Relaxed surfaces of CaZn2 (P63/mmc)

Miller indices refer to the conventional cell with roughly a = 5.6 Å, c = 8.7 Å. A slab's termination, or an adsorbate's site, needn't be the most stable one. Unless it was free, the lattice is the bulk crystal's, which may come from another functional.

A (10-10) slab (12 Ca and 24 Zn atoms), relaxed in r2SCAN:
36
Lattice="5.5338 0 0 0 8.8084 0 0 0 27.7997" pbc="T T F"
Ca 0 4.784 7.366
Ca 0 8.428 7.366
Zn 2.767 6.606 7.623
Zn 1.431 2.202 8.508
Zn 4.103 2.202 8.508
Zn 2.767 0.007 9.097
Zn 2.767 4.397 9.097
Zn 1.351 6.606 9.842
Zn 4.183 6.606 9.842
Ca 0 0.48 10.693
Ca 0 3.924 10.693
Zn 2.767 2.202 10.822
Ca 2.767 4.931 12.287
Zn 0 6.606 12.295
Ca 2.767 8.281 12.287
Zn 1.358 2.202 13.122
Zn 4.176 2.202 13.122
Zn 0 0 13.9
Zn 0 4.404 13.9
Zn 1.358 6.606 14.677
Zn 4.176 6.606 14.677
Ca 2.767 0.527 15.513
Zn 0 2.202 15.505
Ca 2.767 3.877 15.513
Zn 2.767 6.606 16.977
Ca 0 4.884 17.107
Ca 0 8.328 17.107
Zn 1.351 2.202 17.958
Zn 4.183 2.202 17.958
Zn 2.767 4.411 18.702
Zn 2.767 8.801 18.702
Zn 1.431 6.606 19.292
Zn 4.103 6.606 19.292
Zn 2.767 2.202 20.177
Ca 0 0.38 20.434
Ca 0 4.024 20.434

A (0001) slab (16 Ca and 32 Zn atoms), relaxed in r2SCAN:
48
Lattice="5.5338 0 0 0 9.5848 0 0 0 32.6368" pbc="T T F"
Ca 2.767 1.581 7.93
Zn 0 0.078 8.014
Ca 0 6.462 8.03
Zn 0 1.977 9.598
Zn 1.45 4.095 9.703
Zn 4.084 4.095 9.703
Zn 2.767 6.313 9.751
Zn 1.489 8.663 9.756
Zn 4.045 8.663 9.756
Ca 2.767 1.599 11.307
Ca 0 6.394 11.398
Zn 0 0.011 11.833
Zn 2.767 4.788 12.059
Ca 0 3.221 12.446
Ca 2.767 7.969 12.481
Zn 1.382 0.808 14.08
Zn 4.152 0.808 14.08
Zn 2.767 3.166 14.129
Zn 1.369 5.59 14.149
Zn 4.164 5.59 14.149
Zn 0 8.004 14.13
Ca 0 3.202 15.809
Ca 2.767 7.981 15.79
Zn 0 0.012 16.324
Zn 2.767 4.78 16.313
Ca 2.767 1.59 16.827
Ca 0 6.396 16.847
Zn 0 1.627 18.508
Zn 2.767 6.373 18.507
Zn 1.398 8.787 18.488
Zn 4.136 8.787 18.488
Zn 1.385 3.984 18.556
Zn 4.149 3.984 18.556
Ca 2.767 1.571 20.191
Ca 0 6.408 20.156
Zn 0 0.004 20.577
Zn 2.767 4.781 20.804
Ca 2.767 7.983 21.238
Ca 0 3.193 21.33
Zn 1.317 0.697 22.934
Zn 4.217 0.697 22.934
Zn 1.278 5.714 22.881
Zn 4.256 5.714 22.881
Zn 0 8.064 22.886
Zn 2.767 2.815 23.039
Zn 2.767 4.714 24.623
Ca 2.767 7.915 24.607
Ca 0 3.211 24.707

A (10-12) slab (16 Ca and 32 Zn atoms), relaxed in r2SCAN:
48
Lattice="5.5338 0 0 0 13.0175 0 0 0 27.6582" pbc="T T F"
Ca 0 3.363 7.566
Zn 1.417 0.439 8.1
Zn 4.117 0.439 8.1
Ca 2.767 10.559 8.054
Zn 0 6.306 8.668
Zn 2.767 2.469 9.088
Zn 0 8.899 9.076
Ca 2.767 7.281 9.44
Zn 0 11.583 9.41
Zn 1.393 4.505 10.054
Zn 4.14 4.505 10.054
Ca 0 1.634 10.477
Ca 2.767 12.678 10.774
Zn 1.422 9.825 11.061
Zn 4.111 9.825 11.061
Ca 0 6.966 11.547
Zn 2.767 2.725 11.725
Zn 2.767 5.419 12.174
Zn 0 11.886 12.178
Zn 2.767 8.065 12.694
Ca 0 3.893 12.904
Zn 1.373 0.955 13.312
Zn 4.161 0.955 13.312
Ca 2.767 11.067 13.702
Ca 0 9.245 13.956
Zn 1.394 6.34 14.347
Zn 4.14 6.34 14.347
Ca 2.767 3.402 14.754
Zn 0 12.248 14.964
Zn 0 1.876 15.484
Zn 2.767 8.427 15.48
Zn 0 4.57 15.933
Ca 2.767 0.329 16.111
Zn 1.344 10.488 16.597
Zn 4.189 10.488 16.597
Ca 0 7.635 16.884
Ca 2.767 5.661 17.181
Zn 1.374 2.79 17.604
Zn 4.16 2.79 17.604
Ca 0 0.014 18.218
Zn 2.767 8.73 18.248
Zn 0 4.826 18.57
Zn 2.767 11.413 18.582
Zn 2.767 0.989 18.99
Zn 1.35 6.856 19.559
Zn 4.184 6.856 19.559
Ca 0 9.754 19.604
Ca 2.767 3.932 20.093

A (10-11) slab (24 Ca and 48 Zn atoms), relaxed in r2SCAN:
72
Lattice="10.4024 0 0 -2.9438 10.6688 0 0 0 27.649" pbc="T T F"
Zn 3.7 1.017 7.92
Ca 6.932 4.788 7.936
Ca 5.555 10.138 7.929
Zn 1.177 0.324 8.124
Zn -0.533 5.588 8.273
Ca 1.747 3.443 8.356
Ca 0.332 8.606 8.365
Zn 5.63 0.029 9.25
Zn 4.823 2.862 9.272
Zn 4.131 5.504 9.345
Zn 3.44 8.064 9.341
Zn 7.379 2.022 9.661
Zn 5.968 7.404 9.685
Zn 10.018 1.352 9.91
Zn -2.573 9.322 9.919
Zn 9.267 3.855 9.963
Zn 8.486 6.766 9.975
Ca 2.699 0.746 10.607
Ca 1.232 6.078 10.592
Ca 6.44 4.651 11.243
Zn 1.889 9.121 11.32
Ca 4.968 9.979 11.253
Zn 3.335 3.8 11.364
Zn 0.77 3.084 11.701
Zn -0.688 8.419 11.69
Zn 8.599 2.353 12.107
Zn 7.13 7.731 12.105
Ca 5.564 1.537 12.171
Ca 4.09 6.866 12.205
Ca 0.338 0.094 12.871
Ca -1.138 5.424 12.865
Zn 2.643 2.175 13.476
Zn 1.903 4.827 13.473
Zn 1.176 7.517 13.454
Zn 0.459 10.152 13.459
Zn 4.512 4.117 13.83
Zn 3.046 9.45 13.819
Zn 7.858 0.723 14.173
Zn 7.098 3.415 14.19
Zn 6.382 6.049 14.195
Zn 5.654 8.739 14.176
Ca -0.239 2.803 14.778
Ca -1.707 8.142 14.784
Ca 3.468 6.701 15.444
Zn 1.902 0.545 15.542
Ca 4.937 1.36 15.478
Zn 0.428 5.836 15.544
Zn 6.788 10.482 15.948
Zn 8.245 5.147 15.959
Zn 5.669 4.446 16.329
Zn 4.223 9.766 16.285
Ca 2.59 3.587 16.396
Ca 1.118 8.916 16.406
Ca 7.802 2.151 17.042
Ca 6.326 7.488 17.057
Zn 0.484 1.546 17.739
Zn -0.272 4.245 17.73
Zn -0.928 6.8 17.674
Zn -1.71 9.712 17.686
Zn 3.123 0.875 17.988
Zn 1.589 6.162 17.964
Zn 4.117 5.502 18.308
Zn 3.426 8.062 18.304
Zn 5.679 0.035 18.377
Zn 4.871 2.868 18.399
Ca 7.226 4.96 19.284
Ca 5.811 10.124 19.293
Zn 8.091 7.978 19.376
Zn 9.325 2.574 19.525
Zn 6.801 1.881 19.729
Ca 2.003 3.429 19.72
Ca 0.626 8.778 19.713
